Relaxed structures from a DFT study of C on Ga's site at the As core of the 30° Shockley partial in GaAs (F-43m)

They can include metastable forms and reference structures, such as a clean host or a free molecule. Learned potentials proposed many of the starting structures, and made any amorphous part.

The defect in the dipole's cell (As288CGa287, charge -3), relaxed in r2SCAN:
576
Lattice="21.4436 -19.6645 0.9696 20.3312 19.6645 -0.8532 0 0 16.0337" pbc="T T T"
As 12.496 9.391 -0.375
Ga 28.726 10.246 -0.272
As 17.181 6.116 -0.2
As 24.151 6.13 -0.153
Ga 19.501 6.934 -0.16
Ga 26.455 6.955 -0.203
As 19.491 9.39 -0.166
As 26.429 9.405 -0.195
Ga 14.828 10.205 -0.243
Ga 21.81 10.213 -0.153
As 14.86 12.67 -0.209
As 21.823 12.666 -0.108
Ga 17.194 13.484 -0.129
Ga 24.137 13.498 -0.125
Ga 15.04 0.366 0.027
As 17.261 15.941 -0.039
As 24.143 15.943 -0.016
Ga 19.598 16.775 -0.005
Ga 26.859 -2.857 0.224
Ga 10.637 -6.106 0.443
As 31.647 -3.585 0.388
Ga 31.628 -6.07 0.485
As 10.442 -3.638 0.506
As 8.377 -6.993 0.642
Ga 6.115 -2.871 0.805
Ga 34.004 -2.807 0.861
As 6.219 -0.417 0.947
Ga 3.973 0.421 1.019
As 41.22 -0.425 1.11
Ga 38.935 0.41 1.165
As 4.228 2.878 1.214
As 34.163 -0.364 1.281
Ga 6.602 3.65 1.263
As 6.646 6.122 1.354
Ga 34.488 3.757 1.502
As 34.526 6.198 1.526
Ga 8.993 6.905 1.525
As 11.369 2.748 1.643
Ga 11.331 10.243 1.601
As 32.188 3.002 1.673
As 13.67 6.09 1.701
Ga 29.91 7.013 1.675
As 29.893 9.448 1.703
Ga 13.689 3.612 1.767
Ga 27.675 3.689 1.846
As 27.622 6.145 1.791
Ga 15.995 6.92 1.789
As 15.996 9.385 1.775
As 22.963 9.392 1.849
Ga 18.322 10.204 1.835
Ga 25.274 10.218 1.821
As 30.044 -0.404 1.948
As 18.416 2.845 1.883
As 25.379 2.86 1.902
Ga 20.725 3.663 1.904
As 20.674 6.119 1.852
Ga 22.985 6.939 1.852
As 18.344 12.663 1.879
As 25.27 12.665 1.867
Ga 20.667 13.487 1.905
As 16.257 -0.429 2.038
As 23.217 -0.419 2.028
Ga 11.495 0.272 2.02
Ga 18.547 0.39 2.019
Ga 25.515 0.406 1.997
As 20.703 15.942 2.004
Ga 23.018 16.78 2.004
Ga 16.319 -2.878 2.15
As 18.731 -16.79 2.207
Ga 21.047 -15.962 2.176
As 21.112 -13.505 2.245
As 18.788 -6.953 2.247
Ga 21.098 -6.139 2.236
As 14.003 -3.692 2.192
As 21.037 -3.687 2.161
Ga 23.348 -2.871 2.171
Ga 16.501 -12.663 2.303
Ga 23.436 -12.689 2.255
As 16.504 -10.217 2.316
As 23.456 -10.23 2.277
Ga 18.812 -9.403 2.275
Ga 25.783 -9.421 2.32
As 25.773 -6.961 2.291
Ga 14.134 -6.129 2.309
As 28.055 -3.679 2.272
Ga 30.375 -2.819 2.313
Ga 11.863 -9.379 2.429
As 11.827 -6.929 2.431
Ga 28.098 -6.137 2.364
Ga 32.17 0.661 2.374
As 30.454 -10.272 2.464
As 32.797 -6.939 2.526
Ga 7.24 -6.157 2.667
Ga 9.534 -2.862 2.67
Ga 35.139 -6.154 2.753
As 7.248 -3.727 2.764
As 35.196 -3.694 2.844
Ga 37.554 -2.891 2.944
Ga 7.476 0.378 2.926
As 2.815 -0.419 3.004
Ga 0.542 0.417 3.046
As 37.789 -0.436 3.154
Ga 35.508 0.369 3.246
As 9.63 -0.542 3.344
As 7.747 2.833 3.289
As 35.614 2.859 3.456
Ga 33.376 7.014 3.545
Ga 10.136 3.556 3.571
As 10.156 6.055 3.57
As 12.494 9.394 3.635
Ga 31.083 3.856 3.689
As 31.051 6.269 3.681
Ga 12.483 6.91 3.676
Ga 28.737 10.233 3.733
As 14.921 2.821 3.812
As 28.84 2.868 3.838
As 17.184 6.115 3.809
Ga 19.503 6.932 3.85
Ga 26.461 6.953 3.804
As 19.488 9.389 3.843
As 26.433 9.4 3.811
Ga 14.824 10.21 3.767
As 14.85 12.677 3.803
As 21.909 2.85 3.917
Ga 17.23 3.657 3.869
Ga 24.21 3.671 3.9
As 24.156 6.125 3.852
Ga 21.806 10.21 3.858
As 21.815 12.664 3.902
Ga 17.183 13.484 3.887
Ga 24.129 13.492 3.886
As 19.754 -0.421 4.025
As 26.629 -0.419 4.043
Ga 22.047 0.397 4.018
Ga 28.913 0.387 3.971
As 17.232 15.942 3.988
As 24.16 15.945 3.981
Ga 19.561 16.775 4.022
Ga 19.848 -2.873 4.143
As 12.838 -0.456 4.084
Ga 15.112 0.366 4.052
As 22.181 -16.783 4.178
Ga 17.579 -15.964 4.228
Ga 24.518 -15.957 4.19
As 22.27 -6.958 4.249
Ga 17.62 -6.139 4.248
As 17.544 -3.692 4.152
As 24.532 -3.693 4.198
Ga 26.848 -2.865 4.238
As 17.642 -13.506 4.289
As 24.588 -13.499 4.264
Ga 19.955 -12.685 4.256
Ga 26.93 -12.701 4.32
As 19.97 -10.229 4.276
As 26.956 -10.233 4.339
Ga 15.345 -9.402 4.328
Ga 22.287 -9.413 4.276
As 15.317 -6.959 4.297
Ga 24.589 -6.147 4.278
Ga 12.949 -2.894 4.27
As 13.039 -10.214 4.406
Ga 29.292 -9.417 4.443
As 29.302 -6.938 4.395
As 31.663 -3.583 4.394
Ga 10.717 -6.203 4.514
Ga 31.633 -6.069 4.491
As 8.4 -6.996 4.633
As 10.695 -3.786 4.584
Ga 6.14 -2.882 4.785
Ga 34.046 -2.844 4.856
As 6.252 -0.416 4.912
Ga 32.254 0.656 4.858
Ga 3.99 0.421 5.015
As 41.149 -0.423 5.15
Ga 38.865 0.414 5.213
As 4.224 2.881 5.222
As 34.377 -0.428 5.277
Ga 6.587 3.68 5.277
As 6.64 6.143 5.372
Ga 34.508 3.763 5.478
As 34.532 6.203 5.531
Ga 8.991 6.915 5.538
As 32.226 2.98 5.638
Ga 11.331 10.248 5.611
As 11.372 2.754 5.657
As 13.672 6.091 5.71
Ga 29.903 7.012 5.715
As 29.897 9.442 5.724
Ga 13.704 3.614 5.777
Ga 27.666 3.689 5.826
As 27.616 6.142 5.802
Ga 15.999 6.921 5.797
As 15.996 9.385 5.782
Ga 18.322 10.202 5.845
Ga 25.274 10.207 5.828
As 30.24 -0.347 5.943
As 18.436 2.851 5.892
As 25.372 2.857 5.911
Ga 20.741 3.668 5.912
As 20.68 6.122 5.86
Ga 22.991 6.938 5.857
As 22.964 9.39 5.857
As 18.344 12.66 5.887
As 25.269 12.652 5.872
Ga 20.666 13.484 5.916
As 16.341 -0.433 6.04
Ga 18.611 0.4 6.024
Ga 25.48 0.403 6.032
As 20.714 15.94 6.005
Ga 23.031 16.778 6.005
As 23.195 -0.424 6.051
Ga 11.616 0.312 6.086
As 18.711 -16.786 6.223
Ga 21.031 -15.957 6.191
Ga 21.098 -6.141 6.245
As 14.149 -3.73 6.237
As 21.034 -3.689 6.164
Ga 16.426 -2.886 6.175
Ga 23.343 -2.875 6.178
As 21.103 -13.5 6.258
Ga 16.506 -12.665 6.307
Ga 23.428 -12.68 6.268
As 16.506 -10.219 6.323
As 23.453 -10.222 6.287
Ga 18.814 -9.404 6.283
Ga 25.783 -9.412 6.331
As 18.79 -6.955 6.255
As 25.778 -6.95 6.3
Ga 14.179 -6.172 6.325
As 28.075 -3.658 6.276
Ga 30.401 -2.781 6.311
Ga 11.897 -9.47 6.45
Ga 28.107 -6.123 6.37
As 30.453 -10.265 6.476
As 11.9 -7.053 6.453
As 32.793 -6.936 6.538
Ga 9.552 -3.027 6.62
Ga 7.245 -6.2 6.66
Ga 35.134 -6.15 6.775
As 7.238 -3.766 6.75
As 35.179 -3.689 6.884
Ga 37.533 -2.879 6.975
As 2.816 -0.419 6.989
Ga 0.548 0.42 7.036
Ga 7.339 0.403 6.958
As 9.525 -0.629 7.187
As 37.701 -0.416 7.214
Ga 35.409 0.451 7.338
As 7.757 2.834 7.289
As 35.594 2.911 7.48
Ga 10.162 3.564 7.599
As 10.157 6.06 7.578
Ga 33.38 6.987 7.57
As 12.497 9.398 7.642
Ga 31.082 3.737 7.677
As 31.071 6.187 7.684
Ga 12.488 6.916 7.686
Ga 28.736 10.243 7.742
As 14.943 2.835 7.818
As 28.81 2.89 7.839
As 17.193 6.125 7.817
Ga 26.459 6.95 7.816
As 26.436 9.399 7.82
Ga 14.83 10.209 7.776
As 14.86 12.673 7.811
Ga 28.995 0.445 7.909
As 21.914 2.854 7.932
Ga 17.249 3.667 7.875
Ga 24.215 3.677 7.912
As 24.154 6.129 7.864
Ga 19.511 6.939 7.858
As 19.493 9.394 7.853
Ga 21.811 10.213 7.867
As 21.821 12.667 7.911
Ga 17.194 13.486 7.895
Ga 24.137 13.488 7.894
As 12.952 -0.47 8.044
As 26.696 -0.407 8.024
Ga 15.198 0.386 8.025
Ga 22.041 0.4 8.044
As 17.265 15.942 7.99
As 24.169 15.939 7.984
Ga 19.604 16.773 8.038
As 19.756 -0.42 8.056
As 22.181 -16.782 8.183
Ga 17.577 -15.954 8.249
Ga 24.515 -15.953 8.197
As 17.589 -3.696 8.19
As 24.536 -3.685 8.207
Ga 13.007 -2.927 8.244
Ga 19.88 -2.872 8.165
Ga 26.855 -2.857 8.239
As 17.637 -13.497 8.306
As 24.586 -13.496 8.272
Ga 19.951 -12.68 8.271
Ga 26.925 -12.693 8.337
As 19.969 -10.224 8.289
Ga 15.351 -9.421 8.344
Ga 22.286 -9.408 8.289
As 15.339 -6.98 8.323
As 22.27 -6.952 8.261
Ga 17.634 -6.145 8.266
Ga 24.592 -6.141 8.287
As 26.953 -10.227 8.351
As 29.297 -6.936 8.405
As 31.644 -3.583 8.406
As 13.045 -10.241 8.453
Ga 29.289 -9.413 8.453
Ga 10.759 -6.297 8.481
Ga 31.626 -6.067 8.503
As 10.783 -3.899 8.48
As 8.411 -6.995 8.636
Ga 6.146 -2.898 8.789
Ga 34.002 -2.805 8.88
As 6.165 -0.426 8.924
Ga 3.925 0.433 9.021
As 41.199 -0.425 9.154
Ga 38.919 0.412 9.197
As 4.225 2.883 9.227
As 34.163 -0.361 9.302
Ga 6.599 3.668 9.29
As 6.643 6.134 9.38
Ga 34.488 3.756 9.529
As 34.527 6.196 9.564
Ga 8.993 6.915 9.551
Ga 11.332 10.248 9.62
As 11.425 2.787 9.666
As 32.188 3.002 9.694
As 13.689 6.118 9.717
Ga 29.91 7.019 9.695
As 29.9 9.455 9.725
As 9.604 -0.664 9.754
Ga 13.735 3.651 9.785
As 27.624 6.149 9.813
Ga 16.013 6.938 9.807
As 16.007 9.399 9.794
Ga 25.285 10.224 9.835
As 18.43 2.854 9.906
As 25.381 2.863 9.922
Ga 20.737 3.673 9.923
Ga 27.676 3.692 9.867
As 20.682 6.128 9.871
Ga 22.993 6.947 9.869
As 22.973 9.399 9.867
Ga 18.333 10.215 9.856
As 18.357 12.673 9.9
As 25.29 12.67 9.877
Ga 20.683 13.494 9.931
As 30.043 -0.403 9.967
Ga 11.79 0.355 10.009
Ga 18.587 0.402 10.046
Ga 25.517 0.408 10.02
As 20.764 15.948 10.03
Ga 23.107 16.773 10.047
As 16.308 -0.424 10.073
As 23.22 -0.417 10.057
As 18.724 -16.787 10.23
Ga 21.04 -15.958 10.202
As 14.158 -3.726 10.244
As 21.046 -3.684 10.19
Ga 16.426 -2.875 10.186
Ga 23.354 -2.87 10.194
As 21.106 -13.501 10.268
Ga 16.5 -12.664 10.329
Ga 23.43 -12.684 10.281
As 16.505 -10.218 10.348
As 23.452 -10.226 10.299
Ga 18.813 -9.403 10.299
Ga 25.779 -9.418 10.345
As 18.792 -6.952 10.279
As 25.769 -6.958 10.312
Ga 14.173 -6.164 10.325
Ga 21.101 -6.137 10.26
As 28.05 -3.677 10.289
Ga 30.371 -2.818 10.331
Ga 28.095 -6.135 10.383
Ga 32.169 0.661 10.394
As 30.453 -10.265 10.482
Ga 11.889 -9.423 10.479
As 11.884 -6.997 10.503
As 32.797 -6.936 10.543
Ga 9.695 -3.045 10.481
Ga 7.268 -6.171 10.669
As 7.34 -3.738 10.711
Ga 35.139 -6.152 10.772
Ga 7.562 0.389 10.794
As 35.194 -3.692 10.863
Ga 37.553 -2.892 10.967
As 2.839 -0.423 11.029
Ga 0.557 0.415 11.073
As 37.783 -0.438 11.184
Ga 35.504 0.368 11.273
As 7.816 2.819 11.273
As 35.615 2.857 11.482
Ga 10.196 3.566 11.623
As 10.168 6.062 11.581
Ga 33.376 7.022 11.587
Ga 31.083 3.862 11.708
As 31.051 6.276 11.702
Ga 12.492 6.919 11.697
As 12.499 9.401 11.651
As 14.92 2.838 11.834
As 17.191 6.124 11.828
Ga 26.469 6.977 11.824
As 26.452 9.431 11.829
Ga 14.829 10.216 11.786
Ga 28.754 10.286 11.75
As 14.855 12.682 11.82
As 21.913 2.859 11.939
As 28.841 2.871 11.858
Ga 17.232 3.665 11.889
Ga 24.214 3.682 11.92
As 24.165 6.139 11.871
Ga 19.51 6.943 11.868
As 19.503 9.401 11.862
Ga 21.824 10.227 11.877
As 21.852 12.684 11.921
Ga 17.19 13.488 11.905
Ga 24.175 13.518 11.906
Ga 15.081 0.383 12.042
Ga 22.045 0.405 12.048
Ga 28.913 0.389 11.991
As 17.25 15.945 12.001
As 24.32 15.968 12.019
Ga 19.587 16.772 12.032
As 12.815 -0.476 12.073
As 19.751 -0.414 12.066
As 26.63 -0.418 12.065
As 22.19 -16.785 12.195
Ga 24.529 -15.963 12.213
As 17.568 -3.683 12.212
As 24.532 -3.691 12.224
Ga 12.887 -2.942 12.177
Ga 19.865 -2.867 12.181
Ga 17.578 -15.962 12.253
As 17.642 -13.505 12.315
As 24.592 -13.504 12.284
Ga 19.953 -12.684 12.281
As 19.969 -10.227 12.301
Ga 22.286 -9.411 12.299
As 22.27 -6.956 12.274
As 15.317 -6.949 12.347
Ga 17.619 -6.133 12.28
Ga 24.588 -6.145 12.3
Ga 26.848 -2.864 12.259
Ga 26.934 -12.708 12.352
As 26.958 -10.237 12.361
Ga 15.346 -9.391 12.361
As 29.301 -6.938 12.412
As 31.66 -3.584 12.41
As 13.041 -10.206 12.471
Ga 29.292 -9.416 12.462
Ga 31.632 -6.07 12.509
Ga 10.727 -5.975 12.451
As 8.453 -6.936 12.643
As 10.614 -3.556 12.641
Ga 6.371 -2.868 12.815
Ga 34.041 -2.846 12.873
As 6.43 -0.411 12.859
Ga 32.251 0.657 12.878
Ga 4.112 0.405 12.984
As 41.166 -0.426 13.172
Ga 38.878 0.412 13.234
As 4.263 2.866 13.229
As 34.37 -0.431 13.298
Ga 6.635 3.623 13.301
As 6.661 6.104 13.383
Ga 34.508 3.763 13.502
As 34.534 6.203 13.56
Ga 9 6.91 13.554
Ga 11.332 10.246 13.629
As 11.346 2.652 13.667
As 32.226 2.982 13.656
As 13.665 6.077 13.723
Ga 29.905 7.035 13.731
As 29.893 9.47 13.742
Ga 13.65 3.585 13.796
Ga 27.668 3.699 13.843
As 27.62 6.155 13.82
Ga 15.989 6.917 13.814
As 15.999 9.385 13.798
Ga 25.306 10.265 13.845
As 18.425 2.856 13.914
As 25.374 2.863 13.93
Ga 20.735 3.674 13.931
As 20.686 6.133 13.879
Ga 23 6.96 13.874
As 22.991 9.419 13.875
Ga 18.325 10.205 13.861
As 18.356 12.664 13.901
As 25.338 12.729 13.894
Ga 20.681 13.491 13.927
As 30.24 -0.347 13.961
Ga 11.298 0.083 13.968
Ga 18.55 0.401 14.045
As 20.75 15.946 14.009
Ga 23.083 16.779 14.003
As 16.257 -0.416 14.071
As 23.194 -0.42 14.074
Ga 25.48 0.408 14.052
As 18.72 -16.788 14.24
Ga 21.041 -15.962 14.209
As 14.068 -3.678 14.232
As 21.034 -3.686 14.201
Ga 16.36 -2.867 14.195
Ga 23.343 -2.872 14.205
As 21.108 -13.504 14.275
Ga 16.506 -12.658 14.331
Ga 23.432 -12.684 14.287
As 23.457 -10.225 14.305
Ga 18.813 -9.4 14.307
Ga 25.785 -9.413 14.35
As 18.787 -6.95 14.284
As 25.78 -6.951 14.318
Ga 14.134 -6.114 14.349
Ga 21.096 -6.138 14.269
As 28.077 -3.659 14.294
Ga 30.402 -2.782 14.329
As 16.505 -10.212 14.353
Ga 28.108 -6.124 14.389
As 30.455 -10.269 14.49
Ga 11.863 -9.354 14.471
As 11.821 -6.908 14.456
As 32.794 -6.937 14.554
Ga 7.34 -6.086 14.683
Ga 35.135 -6.151 14.79
As 35.181 -3.69 14.896
As 7.467 -3.601 14.916
Ga 37.535 -2.881 14.982
As 2.906 -0.419 14.978
Ga 7.468 0.306 14.996
Ga 0.614 0.411 15.034
As 37.703 -0.419 15.226
As 7.789 2.77 15.317
Ga 35.411 0.447 15.353
C 9.095 -2.738 15.481
As 9.483 -0.898 15.475
As 35.599 2.905 15.496
Ga 10.167 3.545 15.592
As 10.159 6.046 15.588
Ga 33.369 7.018 15.578
Ga 31.083 3.743 15.691
As 31.069 6.194 15.696
Ga 12.484 6.907 15.698
As 14.905 2.822 15.832
Ga 28.997 0.447 15.924
As 21.907 2.853 15.947
As 28.812 2.893 15.854
Ga 17.216 3.656 15.893
Ga 24.21 3.677 15.928
As 12.748 -0.424 16.041
As 26.699 -0.407 16.039
As 19.725 -0.419 16.065
Ga 22.019 0.399 16.057
As 22.202 -16.788 16.194
Ga 24.537 -15.968 16.207
As 17.537 -3.685 16.206
As 24.541 -3.685 16.226
Ga 12.799 -2.858 16.188
Ga 19.841 -2.87 16.186
Ga 17.581 -15.957 16.263
As 17.642 -13.5 16.321
As 24.598 -13.507 16.283
Ga 19.955 -12.683 16.286
Ga 26.938 -12.709 16.342
As 19.973 -10.227 16.305
Ga 22.29 -9.41 16.304
As 22.274 -6.955 16.278
As 15.305 -6.949 16.339
Ga 17.608 -6.133 16.281
Ga 24.594 -6.141 16.304
As 13.025 -10.198 16.449
As 26.959 -10.239 16.362
Ga 15.336 -9.393 16.362
As 29.299 -6.94 16.422
Ga 29.292 -9.418 16.468
